Relaxed structures: AlAs0.75Sb0.25/In0.375Al0.625As0.6875Sb0.3125 on In0.25Al0.75As(001)

Each layer is strained to the substrate's lattice, and an alloy is one quasirandom cell.

A superlattice of the two layers (Al39As33In9Sb15), relaxed in r2SCAN:
96
Lattice="8.1614 0 0 0 8.1614 0 0 0 35.8932" pbc="T T T"
Al 0.041 4.103 0.579
Al 8.147 8.157 0.706
Al 3.999 4.237 0.768
Al 4.088 8.056 0.86
As 1.964 4.098 2.114
As 1.987 8.149 2.146
Sb 6.163 4.108 2.217
As 6.167 8.151 2.211
Al 2.017 2.043 3.535
Al 1.912 6.12 3.515
Al 6.127 1.948 3.71
Al 6.267 6.232 3.711
As 0.056 2.028 5.044
As 4.011 2.023 5.016
As 0.081 6.138 5.126
Sb 4.025 6.128 5.051
Al 0.122 0.023 6.485
Al 3.949 0.103 6.541
Al 3.967 3.968 6.523
Al 0.104 4.061 6.468
As 2.02 0.019 8.014
Sb 6.131 0.017 7.997
As 2.022 4.058 8.01
Sb 6.13 4.058 7.998
Al 2.024 2.024 9.417
Al 2.038 6.134 9.395
Al 6.134 2.038 9.629
Al 6.119 6.117 9.601
As 0.068 2.021 10.898
As 4.013 2.014 10.883
As 0.065 6.13 10.902
As 4.013 6.137 10.893
Al 3.944 4.066 12.235
Al 0.039 0.015 12.313
Al 4.045 0.004 12.322
Al 0.133 4.057 12.254
As 2.035 0.019 13.75
As 6.132 0.033 13.677
Sb 6.111 4.045 13.684
As 2.048 4.037 13.779
Al 1.987 6.125 15.09
Al 6.193 6.22 15.107
Al 6.118 1.939 15.241
Al 2.056 2.004 15.222
As 0.007 6.08 16.499
As 0.003 2.053 16.599
Sb 4.091 6.148 16.648
As 4.094 1.961 16.68
Al 8.154 4.109 17.931
Al 4.095 3.966 18.088
Al 4.166 0.056 18.248
In 8.124 8.098 18.168
Sb 1.993 4.184 19.611
Sb 6.176 4.157 19.63
As 6.06 8.036 19.774
Sb 2.128 8.087 19.842
In 6.19 1.974 21.282
Al 6.107 6.151 21.346
In 1.933 2.127 21.407
Al 2.061 6.059 21.456
As 4.111 6.001 22.825
As 8.141 6.118 22.771
As 8.106 2.025 23.013
Sb 4.103 2.139 23.041
In 8.14 4.134 24.504
Al 4.1 4.241 24.533
In 4.083 8.006 24.505
In 0.006 8.094 24.511
As 2.154 4.138 26.02
As 6.007 4.146 26.031
As 2.059 8.116 26.123
As 6.112 8.118 26.123
Al 2.18 2.057 27.395
Al 6 2.073 27.376
Al 2.078 6.109 27.502
Al 6.096 6.102 27.491
As 8.157 6.037 28.784
As 4.106 2.025 28.948
Sb 8.158 2.129 28.85
As 4.1 6.135 28.925
Al 4.085 4.101 30.311
Al 0.01 4.236 30.38
In 8.067 8.037 30.435
Al 4.179 8.134 30.38
Sb 2.061 4.237 31.97
Sb 6.111 4.213 31.955
As 6.006 8.016 32.013
Sb 2.139 8.057 31.99
In 6.168 1.965 33.509
In 1.964 2.058 33.605
Al 6.077 6.2 33.667
Al 2.067 6.161 33.754
As 8.138 6.173 35.086
As 8.123 2.011 35.219
As 4.088 6.172 35.167
Sb 4.096 2.04 35.293
